Relaxed point defects in HgGa4Sb4Te (R3m)

Each is one defect in a periodic cell, named by the atoms that it adds and removes. Nearby atoms may have rearranged, and its site needn't be the most stable one. Unless it was free, the lattice is the bulk crystal's, which may come from another functional.

Zn in place of one Ga atom (Ga63Hg16Sb64Te16Zn, charge -1), relaxed in r2SCAN:
160
Lattice="-17.5026 0 0 -8.7513 -15.1577 0 -8.7513 5.0526 18.0987" pbc="T T T"
Hg -10.938 -11.368 0.005
Hg -6.564 -11.368 0.004
Hg -21.878 -7.582 0.001
Hg -13.128 -7.583 0.001
Hg -19.693 -3.793 0.005
Hg -15.309 -3.793 0.005
Hg -17.502 -0.003 0.014
Hg -13.124 -0.006 0.005
Hg -8.752 -0.002 0.001
Hg -4.378 -0.007 0.004
Sb -24.067 -11.37 2.733
Sb -19.691 -11.367 2.717
Sb -15.317 -11.368 2.718
Sb -10.94 -11.37 2.734
Sb -21.878 -7.58 2.728
Sb -17.504 -7.582 2.718
Sb -13.13 -7.581 2.728
Sb -8.754 -7.582 2.727
Sb -19.691 -3.788 2.734
Sb -15.318 -3.788 2.734
Sb -10.942 -3.79 2.727
Sb -6.564 -3.788 2.728
Sb -17.505 0 2.741
Sb -13.13 -0.001 2.733
Sb -8.754 0.002 2.729
Sb -4.377 -0.001 2.733
Ga -26.253 -12.63 3.604
Ga -21.873 -12.629 3.585
Ga -17.503 -12.628 3.582
Ga -13.131 -12.63 3.585
Ga -24.065 -8.842 3.59
Ga -19.688 -8.843 3.583
Ga -15.317 -8.844 3.583
Ga -10.941 -8.843 3.592
Ga -21.878 -5.053 3.59
Ga -17.503 -5.059 3.585
Ga -13.128 -5.054 3.59
Ga -8.751 -5.053 3.588
Ga -19.692 -1.263 3.603
Ga -15.315 -1.263 3.603
Ga -10.939 -1.263 3.591
Ga -6.565 -1.262 3.592
Sb -21.878 -12.632 6.244
Sb -17.503 -12.631 6.246
Sb -13.124 -12.633 6.244
Sb -19.688 -8.841 6.246
Sb -15.313 -8.842 6.246
Sb -17.503 -5.051 6.243
Sb -26.252 -12.639 6.263
Sb -24.064 -8.846 6.256
Sb -10.939 -8.847 6.258
Sb -13.133 -5.051 6.255
Sb -8.752 -5.053 6.256
Sb -21.874 -5.049 6.255
Sb -19.682 -1.26 6.262
Sb -15.322 -1.259 6.262
Sb -10.945 -1.26 6.257
Sb -6.561 -1.259 6.257
Ga -26.251 -10.114 7.131
Ga -21.87 -10.108 7.121
Ga -17.499 -10.105 7.119
Ga -13.13 -10.109 7.124
Ga -24.06 -6.317 7.123
Ga -19.684 -6.317 7.122
Ga -15.32 -6.319 7.124
Ga -10.943 -6.317 7.123
Ga -21.87 -2.519 7.13
Ga -13.135 -2.523 7.132
Ga -8.752 -2.522 7.123
Ga -10.938 1.269 7.124
Ga -6.562 1.271 7.122
Ga -17.5 -2.54 7.151
Ga -19.698 1.269 7.152
Ga -15.299 1.269 7.153
Sb -26.251 -10.115 9.79
Sb -21.88 -10.1 9.784
Sb -17.498 -10.106 9.783
Sb -13.115 -10.102 9.785
Sb -24.063 -6.313 9.784
Sb -19.694 -6.31 9.783
Sb -15.31 -6.313 9.786
Sb -10.939 -6.317 9.783
Sb -21.872 -2.519 9.789
Sb -17.505 -2.49 9.791
Sb -13.136 -2.526 9.791
Sb -8.755 -2.525 9.784
Sb -19.658 1.242 9.793
Sb -15.342 1.245 9.792
Sb -10.939 1.256 9.785
Sb -6.562 1.258 9.783
Ga -28.445 -11.399 10.63
Ga -24.049 -11.397 10.629
Ga -19.689 -11.37 10.637
Ga -15.306 -11.368 10.639
Ga -26.251 -7.586 10.641
Ga -21.872 -7.578 10.641
Ga -17.502 -7.576 10.637
Ga -13.13 -7.58 10.641
Ga -24.06 -3.782 10.64
Ga -19.66 -3.781 10.629
Ga -15.349 -3.784 10.63
Ga -10.947 -3.787 10.642
Ga -21.857 0.026 10.63
Zn -17.495 -0.005 10.641
Ga -13.147 0.019 10.631
Ga -8.75 0.004 10.642
Sb -28.426 -11.375 13.3
Sb -24.072 -11.376 13.299
Sb -19.691 -11.374 13.302
Sb -15.307 -11.374 13.303
Sb -26.252 -7.584 13.303
Sb -21.878 -7.581 13.303
Sb -17.501 -7.578 13.302
Sb -13.125 -7.58 13.303
Sb -24.065 -3.79 13.303
Sb -19.693 -3.782 13.299
Sb -15.313 -3.781 13.299
Sb -10.94 -3.791 13.304
Sb -21.868 -0.011 13.3
Sb -17.501 -0.003 13.262
Sb -13.136 -0.012 13.3
Sb -8.751 -0.004 13.304
Ga -28.441 -8.853 14.148
Ga -24.063 -8.854 14.148
Ga -26.252 -5.056 14.146
Ga -21.87 -5.051 14.147
Ga -17.501 -5.044 14.143
Ga -13.134 -5.05 14.146
Ga -24.057 -1.26 14.148
Ga -10.945 -1.26 14.148
Ga -21.863 2.518 14.143
Ga -13.133 2.516 14.144
Ga -19.688 -8.845 14.154
Ga -15.312 -8.845 14.154
Ga -19.654 -1.249 14.156
Ga -15.346 -1.248 14.155
Ga -17.496 2.486 14.158
Ga -8.747 2.524 14.155
Te -32.816 -8.842 16.79
Te -28.44 -8.841 16.784
Te -24.065 -8.842 16.783
Te -19.688 -8.842 16.79
Te -26.253 -5.051 16.779
Te -21.877 -5.052 16.783
Te -17.502 -5.052 16.78
Te -30.63 -5.05 16.782
Te -28.442 -1.261 16.783
Te -24.064 -1.261 16.784
Te -19.701 -1.27 16.793
Te -15.303 -1.269 16.793
Te -26.251 2.528 16.791
Te -21.875 2.527 16.78
Te -17.5 2.539 16.795
Te -13.126 2.526 16.782
Hg -28.443 -6.318 18.09
Hg -24.067 -6.319 18.091
Hg -26.255 -2.528 18.091
Hg -17.503 -2.528 18.096
Hg -19.689 1.257 18.096
Hg -15.316 1.258 18.097

One interstitial H atom (Ga28HHg7Sb28Te7, charge +1), loosely relaxed in r2SCAN:
71
Lattice="-8.7513 -7.5789 0 2.1878 -11.3683 0 0 -2.5263 18.0987" pbc="T T T"
Hg -4.404 -7.537 0.03
Hg -2.2 -3.759 0.045
Hg -2.208 -11.304 0.068
Hg -6.492 -11.217 0.101
Hg -0.131 -7.696 0.075
Hg -0.04 -0.042 0.06
Hg -3.892 -15.408 0.254
Sb -6.579 -18.947 2.774
Sb -6.578 -11.353 2.802
Sb -2.194 -11.344 2.779
Sb -4.389 -7.56 2.759
Sb -0.019 -7.559 2.782
Sb -2.215 -3.772 2.77
Sb -4.385 -15.149 2.885
Ga -6.591 -16.446 3.63
Ga -4.364 -12.604 3.638
Ga -0.004 -12.635 3.626
Ga -6.555 -8.833 3.628
Ga -2.196 -8.835 3.63
Ga -0.017 -5.045 3.619
Ga -4.358 -5.069 3.67
Sb -6.587 -16.406 6.29
Sb -4.39 -12.614 6.295
Sb -0.018 -12.614 6.283
Sb -6.583 -8.823 6.286
Sb -2.21 -8.823 6.289
Sb -4.383 -5.042 6.313
Sb -0.017 -5.037 6.28
Ga -4.383 -17.68 7.145
Ga -6.569 -13.889 7.139
Ga -2.188 -13.889 7.145
Ga -4.385 -10.098 7.144
Ga -0.013 -10.105 7.141
Ga -2.186 -6.312 7.149
Ga -0.008 -2.523 7.136
Sb -4.4 -17.668 9.801
Sb -6.585 -13.871 9.799
Sb -2.202 -13.873 9.801
Sb -4.398 -10.089 9.802
Sb -0.027 -10.089 9.797
Sb -2.217 -6.293 9.798
Sb -0.024 -2.515 9.795
Ga -6.579 -18.948 10.638
Ga -4.38 -15.15 10.639
Ga -0.021 -7.569 10.624
Ga -6.576 -11.359 10.662
Ga -2.201 -11.362 10.658
Ga -4.389 -7.577 10.652
Ga -2.196 -3.785 10.665
Sb -6.599 -18.943 13.301
Sb -4.395 -15.132 13.302
Sb -0.039 -15.144 13.331
Sb -2.225 -11.354 13.321
Sb -6.605 -11.346 13.328
Sb -4.396 -7.571 13.318
Sb -0.065 -7.544 13.277
Ga -6.607 -16.401 14.018
Ga -2.216 -16.436 14.156
Ga -4.407 -12.624 14.157
Ga -0.03 -12.626 14.155
Ga -6.576 -8.824 14.156
Ga -2.206 -8.849 14.173
Ga -0.026 -5.046 14.171
Te -6.833 -16.263 16.679
Te -2.201 -16.347 16.804
Te -0.004 -12.656 16.794
Te -4.366 -12.584 16.798
Te -6.635 -8.838 16.804
Te -2.211 -8.807 16.814
Te -0.004 -5.069 16.813
H -5.433 -17.176 16.926

One interstitial H atom (Ga28HHg7Sb28Te7, charge -1), loosely relaxed in r2SCAN:
71
Lattice="-8.7513 -7.5789 0 2.1878 -11.3683 0 0 -2.5263 18.0987" pbc="T T T"
Hg -4.154 -15.042 0.017
Hg -2.187 -11.631 0.039
Hg -0.001 -7.584 0.008
Hg -2.412 -3.648 0.023
Sb -6.58 -18.945 2.722
Sb -4.378 -15.153 2.735
Sb -6.562 -11.359 2.723
Sb -4.384 -7.556 2.714
Sb -0.01 -7.57 2.737
Sb -2.204 -3.77 2.74
Sb -2.202 -11.363 2.751
Ga -6.558 -16.434 3.581
Ga -4.372 -12.649 3.604
Ga -0.001 -12.633 3.614
Ga -6.553 -8.841 3.569
Ga -2.194 -8.839 3.584
Ga -4.368 -5.056 3.614
Ga 0.004 -5.051 3.57
Sb -6.558 -8.824 6.236
Sb -0.022 -5.038 6.241
Sb -6.569 -16.415 6.255
Sb -4.387 -12.643 6.263
Sb -0.003 -12.626 6.278
Sb -2.196 -8.836 6.257
Sb -4.381 -5.048 6.281
Ga -4.372 -17.689 7.15
Ga -6.583 -13.895 7.115
Ga -4.374 -10.128 7.105
Ga 0.005 -10.109 7.135
Ga 0.032 -2.523 7.112
Ga -2.181 -13.901 7.156
Ga -2.18 -6.326 7.155
Sb -4.382 -17.67 9.812
Sb -6.602 -13.883 9.77
Sb -2.184 -13.9 9.817
Sb -4.383 -10.133 9.758
Sb -0.008 -10.102 9.802
Sb -2.204 -6.31 9.822
Sb 0.037 -2.504 9.765
Ga -6.552 -18.951 10.663
Ga -4.405 -15.141 10.67
Ga -6.55 -11.382 10.667
Ga -2.185 -11.385 10.658
Ga -4.382 -7.638 10.669
Ga -0.006 -7.586 10.664
Ga -2.125 -3.768 10.666
H -2.172 -16.431 11.605
Ga -2.178 -16.436 13.169
Sb -6.562 -18.932 13.338
Sb -4.458 -15.106 13.328
Sb -6.553 -11.374 13.348
Sb -2.181 -11.38 13.334
Sb -4.385 -7.683 13.324
Sb -0.019 -7.587 13.337
Sb -2.101 -3.74 13.324
Ga -6.581 -16.429 14.216
Ga -4.357 -12.622 14.225
Ga 0.025 -12.619 14.218
Ga -6.58 -8.87 14.218
Ga -2.174 -8.878 14.215
Ga 0.032 -5.078 14.214
Te -2.196 -16.414 16.551
Te -6.533 -16.461 16.846
Te -0.062 -12.641 16.847
Te -6.582 -8.803 16.844
Te -2.171 -8.779 16.84
Te -0.032 -5.084 16.844
Te -4.329 -12.638 16.853
Hg -6.554 -13.903 18.081
Hg -4.359 -10.092 18.071
Hg -0.013 -2.535 18.078

One interstitial Na atom (Ga64Hg16NaSb64Te16, charge +1), relaxed in r2SCAN:
161
Lattice="-17.5026 0 0 -8.7513 -15.1577 0 -8.7513 5.0526 18.0987" pbc="T T T"
Hg -11.051 -11.457 0.038
Hg -15.219 -11.432 0.043
Hg -21.865 -7.58 0.004
Hg -13.119 -7.577 0.022
Hg -17.518 -7.476 0.039
Hg -8.739 -7.478 0.043
Hg -19.686 -3.761 0.026
Hg -15.433 -3.849 0.039
Hg -10.833 -3.826 0.041
Hg -6.54 -3.815 0.024
Hg -17.506 0.002 0.018
Hg -8.766 -0.009 0.022
Hg -4.396 -0.02 0.02
Na -21.879 -12.633 0.628
Sb -19.661 -11.352 2.738
Sb -24.086 -11.35 2.734
Sb -21.877 -7.566 2.732
Sb -13.127 -7.579 2.741
Sb -19.688 -3.788 2.747
Sb -6.561 -3.786 2.746
Sb -17.509 -0.005 2.741
Sb -13.129 -0.033 2.735
Sb -8.742 -0.002 2.744
Sb -4.372 0.004 2.743
Sb -15.302 -11.37 2.758
Sb -10.942 -11.367 2.752
Sb -17.499 -7.572 2.754
Sb -8.752 -7.568 2.757
Sb -15.321 -3.796 2.753
Sb -10.935 -3.795 2.755
Ga -26.26 -12.642 3.599
Ga -21.873 -12.632 3.64
Ga -17.483 -12.641 3.611
Ga -13.117 -12.635 3.617
Ga -24.057 -8.821 3.604
Ga -19.692 -8.822 3.6
Ga -15.308 -8.84 3.6
Ga -10.939 -8.839 3.597
Ga -17.504 -5.051 3.617
Ga -13.127 -5.058 3.597
Ga -21.875 -5.046 3.599
Ga -8.742 -5.046 3.619
Ga -19.692 -1.266 3.603
Ga -15.331 -1.271 3.607
Ga -10.919 -1.269 3.604
Ga -6.552 -1.261 3.602
Sb -26.251 -12.626 6.259
Sb -21.871 -12.629 6.285
Sb -17.489 -12.628 6.267
Sb -13.118 -12.629 6.273
Sb -24.059 -8.833 6.263
Sb -19.681 -8.834 6.26
Sb -15.306 -8.837 6.26
Sb -10.932 -8.838 6.258
Sb -17.497 -5.051 6.273
Sb -13.121 -5.052 6.258
Sb -21.87 -5.049 6.261
Sb -8.744 -5.049 6.274
Sb -19.684 -1.259 6.263
Sb -15.313 -1.266 6.265
Sb -10.932 -1.265 6.264
Sb -6.557 -1.26 6.263
Ga -26.245 -10.1 7.124
Ga -21.868 -10.088 7.126
Ga -17.491 -10.1 7.125
Ga -13.117 -10.101 7.128
Ga -24.054 -6.308 7.134
Ga -19.683 -6.311 7.132
Ga -15.305 -6.315 7.13
Ga -10.932 -6.314 7.129
Ga -21.87 -2.524 7.122
Ga -17.5 -2.526 7.132
Ga -13.12 -2.528 7.125
Ga -8.74 -2.525 7.132
Ga -19.682 1.265 7.132
Ga -15.319 1.258 7.125
Ga -10.918 1.257 7.128
Ga -6.55 1.262 7.135
Sb -26.246 -10.1 9.783
Sb -21.871 -10.099 9.785
Sb -17.495 -10.098 9.783
Sb -13.118 -10.095 9.786
Sb -24.061 -6.312 9.791
Sb -19.682 -6.313 9.789
Sb -15.306 -6.312 9.788
Sb -10.935 -6.31 9.788
Sb -21.873 -2.522 9.776
Sb -17.495 -2.522 9.788
Sb -13.122 -2.52 9.783
Sb -8.747 -2.523 9.789
Sb -19.683 1.273 9.788
Sb -15.306 1.27 9.784
Sb -10.932 1.27 9.785
Sb -6.557 1.272 9.791
Ga -24.058 -11.362 10.65
Ga -19.681 -11.361 10.649
Ga -24.055 -3.782 10.645
Ga -19.688 -3.783 10.642
Ga -21.87 0 10.641
Ga -17.497 0.006 10.644
Ga -13.118 0.006 10.649
Ga -8.743 0.003 10.647
Ga -28.434 -11.357 10.655
Ga -15.304 -11.356 10.652
Ga -26.251 -7.575 10.653
Ga -21.869 -7.572 10.651
Ga -17.492 -7.574 10.654
Ga -13.118 -7.572 10.658
Ga -15.304 -3.787 10.65
Ga -10.936 -3.784 10.654
Sb -24.059 -11.359 13.313
Sb -19.684 -11.354 13.31
Sb -15.311 -11.351 13.316
Sb -28.436 -11.344 13.319
Sb -26.249 -7.579 13.317
Sb -21.867 -7.567 13.312
Sb -17.487 -7.57 13.318
Sb -13.12 -7.568 13.325
Sb -24.053 -3.778 13.301
Sb -19.686 -3.775 13.298
Sb -15.299 -3.778 13.314
Sb -10.94 -3.784 13.318
Sb -21.872 0.004 13.296
Sb -17.5 0.016 13.305
Sb -13.117 0.011 13.311
Sb -8.743 0.007 13.307
Ga -26.244 -5.048 14.128
Ga -17.49 -5.038 14.134
Ga -15.312 -1.247 14.145
Ga -21.87 2.536 14.13
Ga -8.744 2.531 14.144
Ga -28.438 -8.823 14.196
Ga -24.049 -8.831 14.157
Ga -19.677 -8.825 14.156
Ga -15.302 -8.83 14.186
Ga -21.864 -5.042 14.153
Ga -13.12 -5.048 14.19
Ga -24.057 -1.255 14.153
Ga -19.683 -1.251 14.15
Ga -10.926 -1.257 14.157
Ga -17.501 2.538 14.158
Ga -13.117 2.538 14.162
Te -24.072 -8.855 16.792
Te -19.693 -8.871 16.789
Te -32.807 -8.816 16.828
Te -28.471 -8.838 16.836
Te -30.612 -5.075 16.828
Te -21.871 -5.033 16.784
Te -17.686 -4.957 16.762
Te -26.075 -4.947 16.76
Te -24.051 -1.277 16.785
Te -19.695 -1.261 16.782
Te -15.291 -1.266 16.785
Te -28.445 -1.236 16.793
Te -21.875 2.316 16.759
Te -17.471 2.534 16.794
Te -13.12 2.525 16.795
Te -26.259 2.552 16.784
Hg -28.128 -6.174 18.073
Hg -15.603 -6.132 18.069
Hg -21.94 4.703 18.071

One interstitial Fe atom (FeGa28Hg7Sb28Te7, charge +2, atomic moments summing to 3.6 μB), loosely relaxed in r2SCAN:
71
Lattice="-8.7513 -7.5789 0 2.1878 -11.3683 0 0 -2.5263 18.0987" pbc="T T T"
Hg -4.583 -15.279 0.129
Hg -6.378 -11.533 0.122
Hg -2.33 -11.289 0.069
Hg -4.406 -7.588 0.059
Hg -8.676 -7.524 0.06
Hg -0.03 -7.34 0.135
Hg -2.195 -3.915 0.058
Sb -6.582 -18.935 2.769
Sb -4.377 -15.134 2.816
Sb -2.204 -11.359 2.773
Sb -6.592 -11.35 2.807
Sb -4.388 -7.567 2.762
Sb -0.009 -7.583 2.819
Sb -2.196 -3.776 2.765
Ga -6.546 -16.432 3.63
Ga -4.384 -12.616 3.628
Ga -0.002 -12.634 3.606
Ga -2.204 -8.852 3.617
Ga -6.563 -8.827 3.612
Ga -4.361 -5.061 3.615
Ga -0.01 -5.064 3.627
Sb -6.57 -16.415 6.278
Sb -4.381 -12.618 6.277
Sb -0.009 -12.62 6.26
Sb -6.576 -8.828 6.264
Sb -2.202 -8.833 6.268
Sb -4.381 -5.039 6.267
Sb -0.007 -5.043 6.275
Ga -4.364 -17.686 7.114
Ga -6.555 -13.899 7.112
Ga -2.18 -13.895 7.109
Ga -4.378 -10.104 7.114
Ga -0.002 -10.107 7.109
Ga -2.184 -6.319 7.108
Ga 0.002 -2.527 7.107
Sb -4.37 -17.677 9.77
Sb -6.562 -13.887 9.769
Sb -2.193 -13.883 9.767
Sb -4.374 -10.094 9.77
Sb -0.003 -10.101 9.767
Sb -2.185 -6.324 9.764
Sb 0.009 -2.512 9.764
Ga -6.55 -18.948 10.606
Ga -4.363 -15.167 10.611
Ga -6.547 -11.375 10.608
Ga -2.178 -11.372 10.612
Ga -4.363 -7.584 10.618
Ga 0.018 -7.589 10.609
Ga -2.171 -3.803 10.561
Sb -6.544 -18.943 13.268
Sb -4.369 -15.149 13.276
Sb -2.196 -11.366 13.276
Sb -6.541 -11.348 13.272
Sb -4.354 -7.59 13.282
Sb 0.01 -7.586 13.273
Sb -2.17 -3.788 13.261
Ga -6.54 -16.433 14.09
Ga -2.188 -16.449 14.1
Ga -4.365 -12.647 14.116
Ga 0.017 -12.612 14.084
Ga -2.154 -8.86 14.117
Ga -6.538 -8.841 14.118
Ga 0.065 -5.078 14.1
Fe -0.013 -15.147 16.138
Te -6.587 -16.449 16.744
Te -2.224 -16.43 16.771
Te -4.446 -12.603 16.759
Te -0.024 -12.596 16.764
Te -2.222 -8.89 16.761
Te -6.541 -8.827 16.762
Te 0.022 -5.067 16.768

One interstitial Fe atom (FeGa28Hg7Sb28Te7, charge +4, atomic moments summing to 3.7 μB), relaxed in r2SCAN:
71
Lattice="-8.7513 -7.5789 0 2.1878 -11.3683 0 0 -2.5263 18.0987" pbc="T T T"
Hg -4.587 -15.243 0.12
Hg -6.395 -11.559 0.127
Hg -2.392 -11.25 0.078
Hg -4.407 -7.612 0.065
Hg -8.581 -7.466 0.057
Hg -0.029 -7.369 0.128
Hg -2.173 -4.01 0.06
Sb -6.578 -18.938 2.753
Sb -4.373 -15.137 2.8
Sb -6.599 -11.358 2.804
Sb -2.207 -11.366 2.771
Sb -4.392 -7.577 2.76
Sb -0.01 -7.597 2.81
Sb -2.196 -3.788 2.756
Ga -6.549 -16.433 3.616
Ga -4.393 -12.62 3.622
Ga -0.006 -12.638 3.577
Ga -2.214 -8.854 3.616
Ga -6.575 -8.83 3.608
Ga -4.369 -5.066 3.603
Ga -0.022 -5.074 3.619
Sb -0.002 -12.622 6.231
Sb -6.562 -16.418 6.259
Sb -4.379 -12.619 6.265
Sb -6.569 -8.833 6.254
Sb -2.197 -8.836 6.259
Sb -4.374 -5.044 6.25
Sb 0.002 -5.047 6.262
Ga -4.368 -17.682 7.105
Ga -6.558 -13.898 7.105
Ga -2.181 -13.893 7.091
Ga -4.382 -10.1 7.114
Ga -0.003 -10.103 7.097
Ga -2.185 -6.31 7.099
Ga -0.006 -2.523 7.097
Sb 0.01 -10.093 9.748
Sb -4.36 -17.674 9.753
Sb -6.549 -13.882 9.754
Sb -2.198 -13.87 9.751
Sb -4.366 -10.089 9.762
Sb -2.171 -6.329 9.754
Sb 0.034 -2.5 9.754
Ga -2.171 -3.786 10.478
Ga -6.552 -18.932 10.599
Ga -4.364 -15.163 10.601
Ga -6.54 -11.37 10.605
Ga -2.17 -11.357 10.601
Ga -4.363 -7.573 10.61
Ga 0.029 -7.578 10.599
Sb -2.164 -3.785 13.24
Sb -6.53 -18.938 13.254
Sb -4.367 -15.144 13.259
Sb -2.195 -11.368 13.259
Sb -6.534 -11.339 13.26
Sb -4.341 -7.595 13.264
Sb 0.02 -7.591 13.256
Ga -2.207 -16.457 14.083
Ga -6.538 -16.43 14.087
Ga -4.368 -12.643 14.103
Ga 0.021 -12.58 14.081
Ga -2.148 -8.859 14.103
Ga -6.536 -8.83 14.105
Ga 0.078 -5.084 14.081
Fe -0.004 -15.154 15.978
Te -6.598 -16.454 16.728
Te -4.484 -12.612 16.738
Te -2.216 -8.942 16.738
Te -6.491 -8.788 16.74
Te -2.156 -16.412 16.758
Te -0.015 -12.658 16.755
Te -0.023 -5.033 16.756

One interstitial Fe atom (FeGa28Hg7Sb28Te7, atomic moments summing to 2.3 μB), loosely relaxed in r2SCAN:
71
Lattice="-8.7513 -7.5789 0 2.1878 -11.3683 0 0 -2.5263 18.0987" pbc="T T T"
Hg -6.585 -11.333 0.005
Hg -2.289 -11.277 0.001
Hg -4.391 -15.104 0.514
Sb -6.569 -18.935 2.712
Sb -6.583 -11.371 2.735
Sb -2.209 -11.37 2.725
Sb -4.399 -7.568 2.708
Sb -0.014 -7.576 2.726
Sb -2.208 -3.772 2.716
Sb -4.393 -15.153 3.142
Ga 0.001 -12.626 3.564
Ga -6.566 -8.844 3.571
Ga -2.198 -8.845 3.561
Ga -0.013 -5.056 3.566
Ga -6.64 -16.469 3.676
Ga -4.383 -12.555 3.682
Ga -4.303 -5.096 3.663
Sb -0.008 -12.628 6.224
Sb -6.574 -8.839 6.228
Sb -2.199 -8.841 6.227
Sb -0.01 -5.053 6.224
Sb -6.604 -16.442 6.311
Sb -4.384 -12.597 6.317
Sb -4.351 -5.067 6.302
Ga -4.368 -17.698 7.104
Ga -6.569 -13.901 7.098
Ga -2.174 -13.897 7.104
Ga -4.374 -10.076 7.129
Ga -0.032 -10.13 7.129
Ga -2.155 -6.34 7.122
Ga 0.003 -2.533 7.077
Sb 0 -2.53 9.733
Sb -4.378 -17.695 9.76
Sb -6.57 -13.9 9.751
Sb -2.186 -13.894 9.761
Sb -4.381 -10.096 9.776
Sb -0.025 -10.116 9.776
Sb -2.169 -6.326 9.767
Ga -6.564 -18.964 10.592
Ga -4.366 -15.172 10.594
Ga -6.56 -11.383 10.598
Ga -2.194 -11.383 10.634
Ga -4.355 -7.581 10.614
Ga 0.017 -7.598 10.622
Ga -2.167 -3.802 10.594
Sb -6.567 -18.99 13.246
Sb -2.15 -3.809 13.248
Sb -4.371 -15.175 13.255
Sb -6.565 -11.432 13.254
Sb -2.186 -11.4 13.289
Sb -4.353 -7.613 13.264
Sb -0.018 -7.599 13.273
Ga -6.543 -8.913 14.035
Ga -6.563 -16.454 14.058
Ga -2.146 -16.441 14.053
Ga -4.359 -12.663 14.135
Ga 0.008 -12.669 14.124
Ga -2.166 -8.889 14.151
Ga 0.015 -5.092 14.158
Fe -4.408 -17.637 16.078
Te -6.595 -16.411 16.708
Te -2.218 -16.377 16.692
Te -6.533 -8.789 16.682
Te -0.03 -12.689 16.757
Te -4.44 -12.561 16.764
Te -2.107 -8.809 16.782
Te -0.015 -5.016 16.792
Hg -6.518 -21.384 18.079
Hg 0.038 -10.189 18.094
Hg -4.307 -9.997 18.076
Hg -2.245 -6.261 18.079

One interstitial Fe atom (FeGa28Hg7Sb28Te7, charge +1, atomic moments summing to 2.9 μB), relaxed in r2SCAN:
71
Lattice="-8.7513 -7.5789 0 2.1878 -11.3683 0 0 -2.5263 18.0987" pbc="T T T"
Hg -4.375 -7.554 0.01
Hg -4.508 -15.241 0.072
Hg -6.416 -11.443 0.073
Hg -2.243 -11.337 0.057
Hg -8.708 -7.575 0.068
Hg -0.006 -7.424 0.067
Hg -2.168 -3.828 0.071
Sb -4.385 -7.564 2.729
Sb -6.57 -18.939 2.781
Sb -4.377 -15.142 2.774
Sb -6.585 -11.354 2.773
Sb -2.201 -11.36 2.772
Sb -0.005 -7.579 2.769
Sb -2.192 -3.782 2.782
Ga -6.549 -16.424 3.611
Ga -4.383 -12.629 3.606
Ga 0.001 -12.634 3.613
Ga -6.547 -8.837 3.602
Ga -2.196 -8.84 3.593
Ga -4.369 -5.066 3.607
Ga 0.002 -5.071 3.616
Sb -2.198 -8.824 6.246
Sb -6.57 -16.409 6.263
Sb -4.385 -12.619 6.257
Sb -0.01 -12.619 6.264
Sb -6.571 -8.829 6.253
Sb -4.383 -5.039 6.259
Sb -0.006 -5.041 6.267
Ga -4.368 -17.684 7.107
Ga -6.558 -13.895 7.109
Ga -2.188 -13.893 7.106
Ga -4.371 -10.102 7.096
Ga -0.002 -10.103 7.1
Ga -2.184 -6.315 7.113
Ga 0.006 -2.525 7.106
Sb -4.382 -10.1 9.746
Sb -4.376 -17.677 9.759
Sb -6.571 -13.889 9.76
Sb -2.204 -13.881 9.759
Sb -0.009 -10.105 9.755
Sb -2.199 -6.316 9.767
Sb 0.001 -2.517 9.76
Ga -6.553 -18.948 10.605
Ga -4.374 -15.163 10.608
Ga -6.549 -11.375 10.608
Ga -2.191 -11.37 10.613
Ga -4.374 -7.598 10.616
Ga 0.007 -7.596 10.603
Ga -2.185 -3.791 10.583
Sb -2.192 -3.79 13.237
Sb -6.563 -18.949 13.264
Sb -4.38 -15.16 13.264
Sb -6.55 -11.373 13.268
Sb -2.206 -11.359 13.275
Sb -4.387 -7.596 13.278
Sb -0.003 -7.594 13.259
Ga 0.014 -5.071 14.045
Ga -6.55 -16.438 14.099
Ga -2.18 -16.443 14.065
Ga -4.361 -12.66 14.127
Ga -0.001 -12.639 14.066
Ga -6.569 -8.867 14.126
Ga -2.179 -8.847 14.129
Te -2.268 -16.462 16.708
Te -6.563 -16.417 16.747
Te -0.012 -12.546 16.715
Te 0.085 -5.107 16.686
Te -4.372 -12.604 16.776
Te -6.582 -8.849 16.779
Te -2.2 -8.82 16.781
Fe 0.012 -15.165 17.01

One interstitial Fe atom (FeGa28Hg7Sb28Te7, charge +3, atomic moments summing to 4.3 μB), relaxed in r2SCAN:
71
Lattice="-8.7513 -7.5789 0 2.1878 -11.3683 0 0 -2.5263 18.0987" pbc="T T T"
Hg -4.579 -15.255 0.141
Hg -6.385 -11.542 0.137
Hg -2.367 -11.257 0.089
Hg -4.383 -7.602 0.088
Hg -8.582 -7.451 0.08
Hg -2.173 -3.984 0.082
Hg -0.014 -7.342 0.152
Sb -6.579 -18.935 2.779
Sb -4.374 -15.134 2.825
Sb -6.598 -11.352 2.818
Sb -2.206 -11.361 2.788
Sb -4.387 -7.57 2.783
Sb -0.009 -7.59 2.833
Sb -2.193 -3.78 2.782
Ga -6.545 -16.434 3.635
Ga -4.387 -12.618 3.633
Ga -0.002 -12.635 3.603
Ga -2.206 -8.855 3.631
Ga -6.567 -8.829 3.622
Ga -4.361 -5.063 3.622
Ga -0.011 -5.071 3.636
Sb -6.57 -16.414 6.282
Sb -4.386 -12.617 6.282
Sb -0.009 -12.618 6.259
Sb -6.576 -8.829 6.273
Sb -2.203 -8.835 6.28
Sb -4.38 -5.041 6.273
Sb -0.007 -5.044 6.284
Ga -4.367 -17.686 7.112
Ga -6.557 -13.901 7.111
Ga -2.181 -13.896 7.095
Ga -4.381 -10.106 7.117
Ga -0.002 -10.107 7.106
Ga -2.184 -6.319 7.107
Ga -0.002 -2.528 7.103
Sb -4.376 -17.677 9.768
Sb -6.563 -13.889 9.768
Sb -2.209 -13.875 9.764
Sb -4.382 -10.094 9.774
Sb -0.01 -10.097 9.765
Sb -2.188 -6.335 9.77
Sb 0.02 -2.501 9.768
Ga -2.177 -3.796 10.477
Ga -6.562 -18.938 10.604
Ga -4.369 -15.171 10.605
Ga -6.549 -11.382 10.608
Ga -2.182 -11.368 10.609
Ga -4.374 -7.586 10.613
Ga 0.021 -7.588 10.607
Sb -6.547 -18.946 13.265
Sb -4.384 -15.148 13.268
Sb -2.213 -11.368 13.274
Sb -6.542 -11.345 13.27
Sb -4.356 -7.602 13.275
Sb 0.004 -7.593 13.27
Sb -2.18 -3.793 13.251
Ga -2.219 -16.463 14.087
Ga -6.547 -16.438 14.095
Ga -4.374 -12.653 14.121
Ga 0.005 -12.591 14.087
Ga -2.157 -8.863 14.12
Ga -6.548 -8.84 14.116
Ga 0.073 -5.088 14.09
Fe -0.004 -15.14 15.986
Te -6.585 -16.45 16.742
Te -2.158 -16.409 16.766
Te -4.469 -12.603 16.76
Te -0.01 -12.644 16.765
Te -2.207 -8.923 16.759
Te -6.485 -8.791 16.754
Te -0.022 -5.017 16.771
